Relaxed structures: Fm-3m NdSe(100) on Fm-3m Ir(100)

2 cells of NdSe(100) on 5 of Ir(100), with [010] along [01-3]; the film is strained by +1.7% and +1.7% in the plane and −0.2% along its normal. The learned potential PET-MAD placed the film on the substrate, for up to three pairs of terminations. DFT then relaxed up to 6 Å on each side of the interface, with the rest of the substrate held and the rest of the film rigid, and the same atoms of each slab alone.

The interface (35 Ir, 8 Nd and 8 Se atoms), relaxed in r2SCAN+rVV10:
51
Lattice="2.71 5.4201 0 -5.4201 2.71 0 0 0 38.4" pbc="T T F"
Ir -2.705 2.704 7.424
Ir 0.005 2.704 7.424
Ir -2.705 5.414 7.424
Ir 0.005 5.414 7.424
Ir -2.705 8.124 7.424
Ir -1.352 1.351 9.249
Ir -4.062 4.062 9.249
Ir -1.352 4.062 9.249
Ir 1.358 4.062 9.249
Ir -1.352 6.772 9.249
Ir -2.709 2.709 11.177
Ir 0.001 2.709 11.177
Ir -2.709 5.419 11.177
Ir 0.001 5.419 11.177
Ir -2.709 8.129 11.177
Ir -1.355 1.355 13.108
Ir -4.065 4.065 13.108
Ir -1.355 4.065 13.108
Ir 1.355 4.065 13.108
Ir -1.355 6.775 13.108
Ir 0.001 0 15.016
Ir -2.709 2.706 15.027
Ir 0.004 2.711 15.026
Ir -2.713 5.419 15.026
Ir -0.001 5.424 15.026
Ir -1.353 4.068 16.93
Ir -1.351 1.336 16.964
Ir -4.081 4.06 16.965
Ir 1.374 4.07 16.967
Ir -1.362 6.791 16.968
Ir -2.696 2.707 18.77
Ir 0.001 2.724 18.769
Ir -2.714 5.408 18.781
Ir -0.012 5.422 18.779
Ir -5.419 2.71 18.892
Nd -2.785 1.4 21.306
Nd 1.296 2.793 21.306
Se -0.056 0.07 21.883
Se -1.429 4.116 22.061
Nd -0.061 0.06 24.832
Se -2.773 1.413 24.781
Se 1.291 2.771 24.781
Nd -1.42 4.125 24.87
Se -0.064 0.062 27.804
Nd -2.772 1.415 27.843
Nd 1.293 2.771 27.843
Se -1.419 4.127 27.804
Nd -0.063 0.063 30.706
Nd -1.418 4.128 30.706
Se -2.771 1.419 31.002
Se 1.294 2.774 31.002

The strained slab of Fm-3m NdSe(100) alone (8 Nd and 8 Se atoms), relaxed in r2SCAN+rVV10:
16
Lattice="2.71 5.4201 0 -5.4201 2.71 0 0 0 22.4" pbc="T T F"
Se -0.059 0.065 6.625
Se -1.414 4.13 6.624
Nd -2.769 1.419 6.969
Nd 1.296 2.775 6.969
Nd -0.06 0.063 9.683
Nd -1.415 4.128 9.682
Se -2.77 1.418 9.803
Se 1.295 2.772 9.803
Se -0.062 0.061 12.692
Nd -2.771 1.415 12.731
Nd 1.294 2.77 12.731
Se -1.417 4.127 12.692
Nd -0.062 0.062 15.594
Nd -1.417 4.127 15.594
Se -2.77 1.418 15.89
Se 1.295 2.773 15.89
